Relaxed structures from a DFT study of these cases:
- Ti on Ga's site with added H near the interface of amorphous Al2O3 on amorphous InGaZnO4
- Ti on Ga's site near the interface of amorphous Al2O3 on amorphous InGaZnO4

They can include metastable forms and reference structures, such as a clean host or a free molecule. Learned potentials proposed many of the starting structures, and made any amorphous part.

A periodic cell (Al52Ga19In20O158TiZn20, charge +2, net moment 1 μB), relaxed in r2SCAN:
270
Lattice="11 0 0 0 11 0 0 0 25.6374" pbc="T T T"
O 7.59 9.486 0.223
O 0.282 9.916 0.247
Ga 8.3 3.741 0.325
In 2.575 3.947 0.517
Zn 6.965 0.254 0.716
Zn 3.557 0.534 0.697
O 5.699 7.18 0.668
Ga 5.693 5.293 1.093
O 8.978 5.322 1.086
In 3.571 7.505 1.108
O 1.39 7.72 1.149
In 9.418 9.087 1.075
O 5.846 3.225 1.182
In 10.956 6.135 1.177
O 3.84 5.38 1.339
O 9.092 2.654 1.612
O 3.348 9.803 1.606
O 3.086 2.194 1.653
Zn 10.995 2.887 1.657
O 0.415 0.963 1.752
Zn 1.47 9.65 1.858
O 0.945 4.468 2.178
O 5.822 0.288 2.36
O 9.645 7.532 2.541
O 8.787 10.612 2.458
Ga 5.787 2.119 2.585
O 6.397 5.55 2.873
Zn 8.447 5.806 2.95
Ga 10.362 0.303 3.096
O 4.29 7.689 3.11
Ga 2.835 2.018 3.45
Zn 8.852 2.876 3.515
O 0.39 9.723 3.5
In 4.269 9.872 3.51
O 1.054 6.705 3.719
O 7.153 2.102 3.832
O 4.585 2.686 3.903
Zn 4.973 4.698 3.97
Ga 1.338 4.864 3.984
Ga 10.737 7.971 3.978
In 7.37 10.925 4.133
O 2.908 0.358 4.185
O 9.364 4.553 4.253
Zn 2.872 7.112 4.304
In 6.034 7.321 4.299
O 1.612 3 4.356
O 10.097 1.468 4.493
O 6.029 9.384 4.468
O 3.2 5.178 4.598
O 7.927 6.89 5.008
Zn 1.592 10.176 5.038
O 2.953 8.829 5.152
Ga 5.716 2.433 5.502
O 6.16 4.246 5.536
O 8.765 10.064 5.473
Zn 0.13 2.943 5.666
O 10.659 8.129 5.78
O 6.57 0.896 5.94
O 0.85 4.904 5.921
In 8.294 4.986 5.961
O 5.037 6.824 6.125
In 2.79 4.069 6.426
In 9.765 0.543 6.485
O 4.145 2.36 6.614
In 8.662 8.24 6.578
Zn 0.275 6.532 6.737
O 0.83 10.757 6.733
O 9.731 2.626 7.038
In 3.867 8.277 6.963
Zn 2.736 0.926 7.077
O 1.507 2.525 7.183
Zn 5.666 5.368 7.311
O 4.143 10.374 7.322
O 9.394 6.305 7.396
O 1.736 7.68 7.615
In 6.346 10.82 7.66
O 7.434 4.404 7.782
O 7.021 8.815 7.768
Ga 0.801 9.298 7.885
O 8.424 0.408 8.139
O 4.013 4.523 8.112
In 8.077 2.541 8.515
Ga 4.401 2.674 8.566
O 10.103 9.043 8.608
O 6.065 1.852 8.655
In 0.221 3.035 8.78
Zn 8.523 5.501 9.016
O 3.314 1.141 9.114
O 4.169 8.306 9.121
O 5.93 6.118 9.192
Ga 3.865 10.214 9.217
O 1.936 9.75 9.362
O 10.927 1.111 9.539
Zn 2.179 7.604 9.574
In 6.32 8.136 9.61
O 9.427 3.807 9.659
O 5.685 10.36 9.836
O 1.677 3.865 10
In 9.34 10.92 9.986
Zn 1.628 0.528 10.095
Ga 4.624 5.243 10.124
Ga 9.963 7.892 10.104
O 8.29 7.07 10.208
O 4.528 3.389 10.393
O 0.451 6.896 10.371
Zn 6.1 1.246 10.558
O 8.045 1.496 10.581
O 3.148 6.354 10.714
Ga 2.874 2.996 11.201
O 9.752 9.353 11.281
In 1.121 5.26 11.56
O 2.176 1.381 11.7
In 9.161 2.836 11.718
O 5.423 5.936 11.879
Zn 7.534 6.269 11.931
Ti 4.188 7.448 11.904
O 3.374 9.315 11.868
O 5.878 8.451 11.992
O 5.203 1.199 12.238
O 10.955 3.604 12.274
O 8.134 4.546 12.398
Zn 5.051 10.305 12.389
O 2.801 4.243 12.53
O 10.088 1.049 12.748
Ga 0.896 1.336 13.006
Ga 9.782 8.941 13.072
O 8.307 7.731 13.205
Ga 2.194 9.268 13.273
Zn 4.35 4.877 13.382
O 0.575 8.288 13.374
O 3.468 7.215 13.461
O 0.525 5.624 13.594
Ga 5.923 2.041 13.668
O 7.776 2.191 13.756
Ga 6.709 8.421 13.788
O 1.484 10.829 13.933
O 5.864 3.855 13.984
Al 7.751 4.064 14.049
Al 0.048 4.002 14.061
O 6.272 10.177 14.068
O 0.982 2.53 14.349
Al 0.647 6.987 14.607
O 9.487 9.929 14.569
In 9.314 1.072 14.771
O 9.432 3.806 14.851
O 7.472 5.581 15.039
O 3.07 9.19 14.986
O 5.744 7.608 15.238
Al 3.681 7.501 15.335
O 5.332 1.452 15.36
O 4.143 5.69 15.367
O 10.227 7.246 15.592
O 1.999 6.771 15.663
Al 1.962 10.441 15.653
Al 6.206 10.937 15.663
O 3.081 3.404 15.832
Al 5.84 5.685 15.835
Al 8.669 6.484 16.025
Al 9.834 8.982 16.03
Al 1.418 2.525 16.081
O 0.672 4.284 16.091
Al 2.466 5.051 16.068
O 7.849 0.314 16.219
O 2.267 1.003 16.307
Al 4.613 2.763 16.395
O 8.204 8.236 16.355
O 0.47 9.668 16.362
O 10.546 1.877 16.489
Al 9.83 3.582 16.667
O 5.77 4.093 16.769
O 5.544 9.755 16.79
Al 6.534 8.22 16.936
O 8.951 5.168 17.207
O 8.099 2.819 17.255
O 3.95 7.69 17.27
O 6.65 6.391 17.384
Al 7.296 4.333 17.625
O 2.736 10.145 17.652
Al 7.92 1.157 17.774
O 2.5 5.238 17.845
O 4.317 1.936 17.91
Al 4.213 9.325 17.858
Al 2.654 1.067 18.131
O 1.553 2.582 18.058
Al 0.987 9.591 18.068
Al 2.744 6.894 18.317
O 10.339 3.527 18.505
O 1.362 7.942 18.549
O 6.506 0.539 18.649
Al 10.897 1.787 18.624
Al 1.16 4.295 18.631
O 10.19 9.095 18.567
O 6.767 8.508 18.719
O 0.894 0.203 18.831
O 9.338 0.812 18.765
O 0.133 5.739 19.007
Al 7.212 6.79 19.157
Al 10.69 7.44 19.215
O 7.486 4.751 19.341
Al 9.449 5.021 19.253
O 8.963 6.835 19.387
Al 5.14 1.535 19.452
O 4.562 9.357 19.639
Al 9.483 10.305 19.668
Al 6.401 9.978 19.796
O 3.351 0.913 19.868
O 3.479 6.758 19.918
O 1.899 4.214 20.325
O 0.445 1.913 20.449
O 5.955 6.395 20.358
O 5.984 2.817 20.457
O 8.004 10.186 20.537
Al 0.989 0.203 20.716
Al 6.145 4.631 20.795
Al 4.854 7.773 20.756
O 5.571 0.367 20.872
O 2.119 9.784 20.861
Al 3.803 10.536 20.94
O 9.74 4.64 20.985
Al 2.963 5.463 20.976
O 0.141 7.491 21.015
O 10.488 10.306 21.08
Al 1.33 2.977 21.476
O 6.197 8.79 21.467
O 4.354 4.587 21.636
Al 6.576 1.654 21.83
Al 1.747 8.279 21.835
Al 0.001 5.668 21.856
O 1.733 6.341 21.989
O 3.615 8.182 22.046
Al 7.589 9.614 22.16
O 8.245 2.309 22.253
O 7.162 4.847 22.314
Al 8.795 4.119 22.403
O 1.006 0.478 22.531
O 2.717 2.437 22.494
O 0.53 4.015 22.648
O 3.882 10.92 22.764
Al 4.143 3.382 22.932
Al 10.613 10.252 22.889
O 6.977 0.097 23.023
O 9.074 9.067 22.988
O 5.61 2.412 23.135
O 9.78 5.96 23.098
Al 2.481 0.846 23.319
O 0.788 8.874 23.285
O 5.015 6.4 23.622
Al 6.579 5.752 23.737
Al 4.167 7.883 23.679
Al 9.268 7.465 23.797
Al 5.35 10.815 23.776
Al 8.693 1.694 23.882
O 10 0.519 24.183
O 9.325 3.525 24.168
O 7.571 7.168 24.208
Al 0.108 3.926 24.339
O 5.364 9.108 24.272
O 4.054 3.481 24.696
O 2.821 8.016 24.77
O 2.155 0.524 24.975
Al 5.71 2.644 25.036
Al 1.046 8.396 25.041
O 6.707 4.596 25.108
O 5.2 0.812 25.244
O 7.508 1.953 25.191
O 0.998 5.152 25.209
O 10.275 7.67 25.24
Al 6.567 8.223 25.237
O 0.582 2.569 25.347
Al 0.453 0.742 25.523

A periodic cell (Al52Ga19In20O158TiZn20, charge +3), relaxed in r2SCAN:
270
Lattice="11 0 0 0 11 0 0 0 25.6374" pbc="T T T"
O 7.578 9.473 0.244
Ga 8.295 3.743 0.282
O 0.284 9.908 0.25
In 2.586 3.946 0.506
Zn 6.937 0.236 0.7
Zn 3.551 0.533 0.69
O 5.703 7.173 0.668
Ga 5.695 5.285 1.09
O 8.975 5.306 1.104
In 3.575 7.503 1.1
In 9.418 9.087 1.065
O 5.853 3.227 1.184
In 10.961 6.137 1.169
O 1.395 7.714 1.153
O 3.844 5.374 1.358
O 9.108 2.724 1.628
Zn 0.027 2.882 1.647
O 3.353 9.809 1.621
O 0.405 0.962 1.749
O 3.085 2.194 1.659
Zn 1.474 9.64 1.849
O 0.932 4.477 2.197
O 5.84 0.295 2.384
O 9.646 7.529 2.545
O 8.797 10.616 2.466
Ga 5.804 2.127 2.59
O 6.398 5.548 2.886
Zn 8.448 5.814 2.958
Ga 10.376 0.294 3.104
O 4.302 7.687 3.114
Ga 2.846 2.018 3.454
Zn 8.867 2.867 3.531
O 0.405 9.721 3.508
In 4.285 9.879 3.511
O 1.06 6.716 3.745
O 7.158 2.124 3.854
O 4.596 2.7 3.907
Zn 4.963 4.704 3.959
Ga 1.336 4.87 3.99
Ga 10.735 7.977 3.981
In 7.376 10.923 4.13
O 2.931 0.367 4.209
O 9.37 4.556 4.247
Zn 2.877 7.121 4.293
In 6.042 7.319 4.307
O 1.637 3.007 4.377
O 10.111 1.472 4.496
O 6.039 9.378 4.477
O 3.202 5.192 4.605
O 7.933 6.885 5.025
Zn 1.61 10.175 5.035
O 2.969 8.825 5.154
Ga 5.707 2.423 5.504
O 8.773 10.069 5.476
O 6.149 4.252 5.57
Zn 0.139 2.935 5.669
O 10.652 8.125 5.789
O 6.558 0.884 5.936
O 0.843 4.901 5.926
In 8.333 4.987 5.965
O 5.047 6.816 6.143
In 2.785 4.061 6.42
In 9.769 0.548 6.489
O 4.137 2.354 6.617
In 8.662 8.248 6.588
Zn 0.284 6.534 6.737
O 0.836 10.756 6.728
O 9.715 2.642 7.031
In 3.866 8.265 6.976
Zn 2.726 0.916 7.073
O 1.499 2.526 7.194
Zn 5.681 5.352 7.299
O 4.137 10.358 7.328
O 9.402 6.296 7.407
O 1.74 7.68 7.613
In 6.339 10.812 7.657
O 7.438 4.417 7.781
O 7.017 8.807 7.771
Ga 0.796 9.297 7.88
O 8.418 0.406 8.133
O 4.015 4.521 8.107
In 8.071 2.529 8.52
Ga 4.389 2.661 8.566
O 10.095 9.04 8.599
O 6.061 1.856 8.652
In 0.209 3.039 8.784
Zn 8.529 5.5 9.024
O 3.304 1.131 9.11
O 5.91 6.109 9.157
O 4.166 8.297 9.15
Ga 3.857 10.21 9.223
O 1.926 9.742 9.363
O 10.915 1.107 9.515
Zn 2.16 7.603 9.576
In 6.319 8.14 9.618
O 9.407 3.805 9.662
O 5.684 10.36 9.822
O 1.658 3.86 10.019
In 9.333 10.914 9.982
Zn 1.613 0.526 10.085
Ga 4.59 5.234 10.095
Ga 9.951 7.896 10.102
O 8.275 7.067 10.201
O 4.507 3.382 10.385
O 0.431 6.889 10.352
Zn 6.09 1.232 10.557
O 8.036 1.488 10.578
O 3.124 6.342 10.711
Ga 2.866 2.985 11.207
O 9.741 9.351 11.28
In 1.111 5.273 11.559
O 2.156 1.375 11.694
In 9.135 2.811 11.744
O 5.423 5.92 11.822
Zn 7.519 6.28 11.937
Ti 4.176 7.47 11.877
O 3.361 9.317 11.874
O 5.873 8.442 11.98
O 5.191 1.198 12.233
O 10.911 3.637 12.285
O 8.134 4.558 12.39
Zn 5.034 10.305 12.421
O 2.808 4.246 12.533
O 10.092 1.05 12.746
Ga 0.9 1.306 13.022
Ga 9.775 8.935 13.077
O 8.293 7.736 13.191
Ga 2.18 9.273 13.283
Zn 4.363 4.91 13.369
O 3.514 7.195 13.444
O 0.57 8.287 13.361
O 0.522 5.639 13.574
Ga 5.92 2.045 13.658
O 7.779 2.198 13.729
Ga 6.705 8.422 13.8
O 5.872 3.866 13.94
O 1.484 10.825 13.957
Al 0.051 4.025 14.092
Al 7.752 4.079 14.051
O 6.26 10.18 14.064
O 1.017 2.553 14.309
Al 0.637 6.992 14.606
O 9.486 9.922 14.572
In 9.294 1.056 14.772
O 9.42 3.821 14.841
O 7.462 5.597 15.026
O 3.076 9.181 14.972
O 5.736 7.617 15.239
Al 3.689 7.5 15.339
O 5.332 1.464 15.351
O 4.151 5.687 15.356
O 2.006 6.77 15.632
O 10.215 7.244 15.584
Al 1.98 10.43 15.685
Al 6.19 10.939 15.667
O 3.083 3.408 15.827
Al 5.841 5.695 15.847
O 0.671 4.291 16.031
Al 8.658 6.488 16.035
Al 9.835 8.98 16.049
Al 1.425 2.531 16.066
Al 2.469 5.057 16.06
O 7.835 0.31 16.214
O 2.27 1.012 16.301
O 8.195 8.242 16.347
O 10.545 1.885 16.413
Al 4.605 2.761 16.405
O 0.474 9.66 16.361
Al 9.813 3.572 16.659
O 5.776 4.088 16.752
O 5.529 9.756 16.787
Al 6.531 8.23 16.942
O 8.096 2.804 17.239
O 8.935 5.153 17.194
O 3.943 7.679 17.274
O 6.647 6.397 17.379
Al 7.293 4.312 17.629
O 2.732 10.141 17.621
Al 7.915 1.147 17.775
O 2.497 5.237 17.832
O 4.311 1.937 17.92
Al 4.204 9.316 17.862
O 1.543 2.59 18.048
Al 2.647 1.067 18.135
Al 0.98 9.584 18.076
Al 2.742 6.885 18.343
O 10.332 3.518 18.487
O 6.5 0.536 18.647
Al 1.172 4.303 18.648
O 1.372 7.947 18.56
O 10.188 9.098 18.559
O 9.35 0.813 18.747
Al 10.907 1.794 18.668
O 6.759 8.511 18.718
O 0.905 0.209 18.825
O 0.126 5.743 18.941
Al 9.45 5.035 19.23
Al 7.206 6.79 19.152
O 7.481 4.742 19.336
O 8.953 6.834 19.345
Al 10.694 7.448 19.266
Al 5.131 1.524 19.466
O 4.556 9.349 19.637
Al 9.483 10.305 19.663
Al 6.394 9.977 19.801
O 3.347 0.89 19.871
O 3.475 6.74 19.943
O 1.9 4.235 20.342
O 5.96 6.394 20.36
O 0.461 1.916 20.454
O 5.988 2.811 20.459
O 8.002 10.191 20.527
Al 0.996 0.195 20.722
Al 6.16 4.627 20.798
Al 4.855 7.769 20.755
O 5.572 0.36 20.88
O 2.097 9.759 20.858
O 9.766 4.693 20.958
O 0.124 7.47 21.005
Al 3.782 10.499 20.951
Al 2.968 5.471 21.051
O 10.471 10.346 21.079
Al 1.321 2.993 21.488
O 6.205 8.79 21.465
O 4.386 4.585 21.658
Al 6.596 1.661 21.825
Al 0.051 5.751 21.837
Al 1.695 8.196 21.796
O 3.622 8.209 22.03
O 1.815 6.29 22.125
Al 7.599 9.619 22.152
O 8.264 2.332 22.253
O 7.189 4.853 22.311
Al 8.856 4.166 22.401
O 1.012 0.469 22.536
O 2.71 2.449 22.507
O 0.467 3.989 22.642
O 3.882 10.926 22.768
Al 4.152 3.371 22.934
Al 10.617 10.241 22.878
O 6.999 0.108 23.026
O 9.072 9.074 22.995
O 5.618 2.396 23.143
O 9.788 5.944 23.097
Al 2.482 0.847 23.319
O 0.777 8.854 23.282
O 5.03 6.428 23.643
Al 6.592 5.755 23.723
Al 4.156 7.907 23.663
Al 9.282 7.464 23.778
Al 5.359 10.826 23.761
Al 8.694 1.69 23.87
O 10.005 0.52 24.189
O 9.322 3.533 24.199
O 7.587 7.162 24.212
Al 0.11 3.925 24.337
O 5.371 9.119 24.267
O 4.068 3.477 24.702
O 2.832 8.038 24.785
O 2.155 0.523 24.978
Al 5.715 2.637 25.035
Al 1.051 8.392 25.027
O 6.704 4.604 25.107
O 7.519 1.953 25.204
O 1.004 5.143 25.222
O 10.274 7.657 25.244
Al 6.566 8.217 25.221
O 5.208 0.805 25.252
O 0.59 2.568 25.352
Al 0.447 0.737 25.508

A periodic cell (Al52Ga19In20O158TiZn20, net moment 1 μB), relaxed in r2SCAN:
270
Lattice="11 0 0 0 11 0 0 0 25.6374" pbc="T T T"
O 7.584 9.489 0.211
O 0.29 9.923 0.232
Ga 8.301 3.765 0.318
In 2.574 3.951 0.502
O 5.703 7.187 0.644
Zn 6.975 0.265 0.701
Zn 3.563 0.544 0.691
Ga 5.695 5.302 1.078
O 8.968 5.343 1.091
In 3.576 7.517 1.089
O 1.393 7.726 1.133
In 9.419 9.095 1.052
O 5.853 3.233 1.17
In 10.953 6.148 1.179
O 3.841 5.389 1.314
O 3.091 2.206 1.648
O 9.09 2.672 1.602
O 3.348 9.817 1.599
O 0.412 0.973 1.74
Zn 10.994 2.897 1.651
Zn 1.469 9.649 1.845
O 0.943 4.477 2.176
O 5.827 0.299 2.348
O 8.789 10.622 2.436
O 9.648 7.551 2.532
Ga 5.793 2.13 2.577
O 6.392 5.553 2.86
Zn 8.446 5.825 2.959
Ga 10.363 0.308 3.085
O 4.286 7.697 3.094
Ga 2.836 2.029 3.445
Zn 8.857 2.886 3.507
O 0.397 9.735 3.495
In 4.267 9.88 3.502
O 1.051 6.718 3.708
O 7.157 2.113 3.824
O 4.587 2.695 3.894
Zn 4.975 4.707 3.968
Ga 1.332 4.874 3.98
Ga 10.735 7.985 3.975
In 7.369 10.932 4.117
O 2.91 0.369 4.178
O 9.378 4.561 4.246
Zn 2.869 7.123 4.292
In 6.03 7.323 4.292
O 1.613 3.009 4.353
O 6.032 9.386 4.449
O 10.099 1.478 4.478
O 3.199 5.19 4.588
O 7.932 6.885 4.987
Zn 1.595 10.188 5.038
O 2.957 8.838 5.146
Ga 5.71 2.441 5.498
O 6.161 4.251 5.533
O 8.766 10.069 5.451
Zn 0.127 2.958 5.661
O 10.659 8.138 5.778
O 6.546 0.89 5.92
O 0.849 4.918 5.913
In 8.303 4.981 5.96
O 5.041 6.829 6.123
In 2.789 4.09 6.428
In 9.763 0.552 6.47
O 4.139 2.374 6.611
In 8.652 8.244 6.562
Zn 0.272 6.542 6.744
O 0.833 10.768 6.737
O 9.722 2.644 7.028
In 3.866 8.282 6.963
Zn 2.726 0.937 7.073
O 1.502 2.543 7.182
Zn 5.671 5.379 7.314
O 4.137 10.384 7.327
O 9.39 6.314 7.393
O 1.735 7.685 7.622
In 6.335 10.832 7.656
O 7.43 4.414 7.787
O 7.014 8.827 7.76
Ga 0.799 9.305 7.89
O 8.414 0.42 8.122
O 4.016 4.532 8.121
In 8.075 2.549 8.516
Ga 4.394 2.681 8.567
O 10.103 9.052 8.626
O 6.057 1.857 8.653
In 0.217 3.047 8.779
Zn 8.526 5.511 9.015
O 3.297 1.159 9.113
O 4.167 8.313 9.123
O 5.934 6.127 9.201
Ga 3.854 10.224 9.222
O 1.932 9.76 9.371
O 10.902 1.138 9.576
Zn 2.187 7.608 9.58
In 6.328 8.149 9.611
O 9.425 3.816 9.665
O 5.661 10.375 9.865
O 1.679 3.864 10.011
In 9.323 10.902 9.969
Zn 1.61 0.541 10.094
Ga 4.629 5.244 10.126
Ga 9.972 7.896 10.124
O 8.299 7.069 10.222
O 4.531 3.389 10.402
O 0.464 6.9 10.387
Zn 6.095 1.262 10.565
O 8.041 1.496 10.584
O 3.156 6.354 10.722
Ga 2.874 2.991 11.209
O 9.775 9.357 11.304
In 1.121 5.258 11.57
O 2.177 1.374 11.709
In 9.176 2.826 11.712
O 5.429 5.931 11.891
Zn 7.543 6.26 11.936
Ti 4.192 7.443 11.917
O 3.369 9.303 11.884
O 5.874 8.45 12.013
O 5.197 1.204 12.252
O 10.962 3.599 12.284
O 8.137 4.531 12.403
Zn 5.058 10.305 12.367
O 2.803 4.239 12.54
O 10.091 1.049 12.777
Ga 0.903 1.323 13.023
Ga 9.784 8.937 13.093
O 8.306 7.73 13.215
Ga 2.196 9.257 13.294
Zn 4.354 4.874 13.385
O 0.577 8.282 13.399
O 3.47 7.201 13.472
O 0.51 5.623 13.6
Ga 5.919 2.034 13.686
O 7.769 2.178 13.779
Ga 6.707 8.419 13.797
O 5.866 3.85 13.992
O 1.497 10.822 13.956
Al 0.058 3.993 14.074
Al 7.757 4.052 14.054
O 6.274 10.179 14.073
O 1.005 2.527 14.353
Al 0.637 6.976 14.626
O 9.496 9.917 14.597
In 9.312 1.06 14.787
O 9.436 3.789 14.853
O 7.474 5.575 15.034
O 3.076 9.177 15.003
O 5.74 7.601 15.242
Al 3.682 7.488 15.349
O 5.327 1.444 15.381
O 4.148 5.679 15.374
O 10.219 7.234 15.613
O 2.001 6.757 15.662
Al 1.974 10.43 15.682
Al 6.202 10.926 15.672
O 3.087 3.397 15.844
Al 5.845 5.668 15.836
Al 8.656 6.479 16.047
Al 1.423 2.521 16.09
O 0.677 4.278 16.078
Al 2.471 5.044 16.081
Al 9.839 8.971 16.067
O 7.844 0.295 16.23
O 2.272 1.002 16.32
Al 4.607 2.749 16.422
O 8.195 8.234 16.358
O 0.479 9.656 16.375
O 10.551 1.869 16.483
Al 9.828 3.566 16.672
O 5.771 4.078 16.776
O 5.529 9.743 16.787
Al 6.524 8.211 16.937
O 8.092 2.791 17.249
O 8.932 5.137 17.195
O 3.948 7.669 17.286
O 6.65 6.383 17.374
Al 7.296 4.301 17.636
O 2.738 10.139 17.646
Al 7.911 1.137 17.785
O 4.308 1.931 17.941
O 2.521 5.226 17.851
Al 4.207 9.307 17.865
O 1.553 2.59 18.064
Al 0.988 9.579 18.088
Al 2.643 1.058 18.153
Al 2.744 6.877 18.357
O 10.328 3.513 18.502
O 6.493 0.52 18.648
Al 10.897 1.789 18.638
Al 1.159 4.312 18.642
O 1.381 7.945 18.566
O 10.194 9.095 18.565
O 6.748 8.498 18.713
O 0.898 0.209 18.823
O 9.338 0.805 18.763
O 0.119 5.751 18.887
Al 7.208 6.781 19.15
Al 9.464 5.045 19.223
O 7.481 4.732 19.339
O 8.946 6.834 19.335
Al 10.698 7.437 19.283
Al 5.129 1.503 19.481
O 4.555 9.337 19.638
Al 9.484 10.298 19.669
Al 6.389 9.961 19.804
O 3.345 0.87 19.888
O 3.471 6.739 19.959
O 1.88 4.251 20.346
O 5.956 6.382 20.349
O 0.459 1.919 20.444
O 6.001 2.793 20.456
O 7.999 10.174 20.522
Al 0.987 0.205 20.722
Al 6.162 4.616 20.793
Al 4.857 7.755 20.761
O 2.068 9.754 20.844
O 5.573 0.343 20.883
O 9.784 4.706 20.95
O 0.115 7.476 21.008
Al 3.762 10.459 20.965
Al 2.958 5.472 21.07
O 10.457 10.376 21.089
Al 1.304 3.003 21.481
O 6.215 8.772 21.457
O 4.386 4.565 21.631
Al 6.607 1.652 21.83
Al 0.068 5.783 21.826
Al 1.668 8.178 21.782
O 3.624 8.266 22.011
O 1.84 6.289 22.165
Al 7.596 9.614 22.151
O 8.273 2.34 22.255
O 7.196 4.857 22.301
Al 8.878 4.198 22.397
O 1.016 0.477 22.534
O 2.703 2.46 22.494
O 0.455 3.987 22.645
O 3.875 10.938 22.768
Al 4.151 3.372 22.922
Al 10.618 10.251 22.881
O 6.985 0.1 23.01
O 9.071 9.082 22.995
O 5.618 2.401 23.129
O 9.79 5.945 23.092
Al 2.481 0.865 23.316
O 0.777 8.866 23.277
O 5.03 6.441 23.57
Al 4.152 7.911 23.641
Al 6.584 5.764 23.708
Al 9.284 7.467 23.771
Al 5.354 10.832 23.759
Al 8.721 1.737 23.881
O 10.012 0.542 24.186
O 9.323 3.551 24.203
O 7.582 7.173 24.19
Al 0.108 3.948 24.34
O 5.367 9.123 24.25
O 4.063 3.481 24.686
O 2.835 8.047 24.768
O 2.161 0.548 24.975
Al 5.72 2.648 25.026
Al 1.052 8.399 25.018
O 6.698 4.611 25.09
O 5.205 0.818 25.237
O 7.512 1.959 25.181
O 0.999 5.167 25.216
O 10.275 7.671 25.23
Al 6.567 8.229 25.207
O 0.594 2.588 25.347
Al 0.455 0.755 25.512
